Relaxed point defects in Pd5Ge2 (C2/c)

Each is one defect in a periodic cell, named by the atoms that it adds and removes. Nearby atoms may have rearranged, and its site needn't be the most stable one. Unless it was free, the lattice is the bulk crystal's, which may come from another functional.

One interstitial B atom (BGe20Pd50), relaxed in r2SCAN with the lattice free:
71
Lattice="6.9284 3.0983 -5.5005 6.4218 -9.2542 -0.0144 -5.9291 -9.2506 -5.4172" pbc="T T T"
Ge 2.351 -7.732 -10.774
Pd 4.422 -9.004 -9.75
Pd 0.859 -5.977 -9.585
Pd 3.71 -12.06 -9.417
Pd 3.661 -5.936 -9.402
Ge -0.642 -7.703 -8.515
Pd 8.32 -11.503 -8.375
Ge 5.733 -10.808 -8.428
Pd 1.944 -8.377 -8.372
Ge 5.771 -4.68 -8.283
Pd 5.934 -13.216 -8.055
Pd -0.442 -10.09 -8.052
Pd 5.919 -7.079 -8.076
Ge 2.144 -10.785 -7.998
Ge 8.54 -7.723 -7.951
Ge 2.098 -4.635 -7.897
Pd 4.217 -15.657 -7.024
Pd 4.168 -9.532 -7.01
Pd 4.147 -3.351 -7.01
Pd 7.025 -9.413 -6.852
Pd 7.046 -3.163 -6.869
Pd 0.608 -12.503 -6.843
Pd 0.597 -6.362 -6.827
Pd 3.455 -12.589 -6.677
Pd 9.867 -9.601 -6.744
Pd -2.974 -9.476 -6.652
Pd 3.434 -6.473 -6.686
Pd 1.698 -16.224 -5.678
Ge -0.959 -10.878 -5.724
Ge 5.477 -7.726 -5.676
Ge 5.494 -1.524 -5.741
Pd 1.656 -10.12 -5.614
Ge -0.895 -4.606 -5.638
Pd 8.129 -0.872 -5.637
B -2.736 -7.718 -5.456
Pd 8.098 -7.036 -5.543
Pd 5.709 -5.306 -5.466
Pd 1.677 -3.969 -5.507
Pd 5.708 0.881 -5.488
Pd 5.678 -11.47 -5.373
Pd -0.707 -14.571 -5.312
Ge 8.313 -10.819 -5.269
Ge 8.33 -4.616 -5.334
Ge 1.909 -13.813 -5.202
Pd -0.749 -8.467 -5.248
Ge 1.913 -7.736 -5.221
Pd 3.91 -8.991 -4.262
Pd -2.499 -5.961 -4.259
Pd 10.373 -5.869 -4.324
Pd 3.94 -2.741 -4.266
Pd 6.782 -2.929 -4.157
Pd 0.341 -12.188 -4.083
Pd 6.76 -9.179 -4.14
Pd 0.344 -6.097 -4.095
Pd 3.222 -5.873 -3.97
Pd 3.238 0.263 -3.985
Pd 3.194 -11.958 -3.949
Ge 5.267 -4.62 -3.059
Ge 5.25 -10.819 -2.937
Pd 7.888 -5.263 -2.933
Pd 1.408 -8.427 -2.826
Pd 1.457 -2.21 -2.813
Ge 8.036 -7.662 -2.727
Pd 5.47 -7.014 -2.683
Pd -1.001 -3.976 -2.682
Ge 1.628 -4.621 -2.572
Pd 3.684 -3.483 -1.56
Pd 3.656 -9.567 -1.539
Pd 6.535 -9.344 -1.414
Pd 2.968 -6.45 -1.247
Ge 4.966 -7.704 -0.288
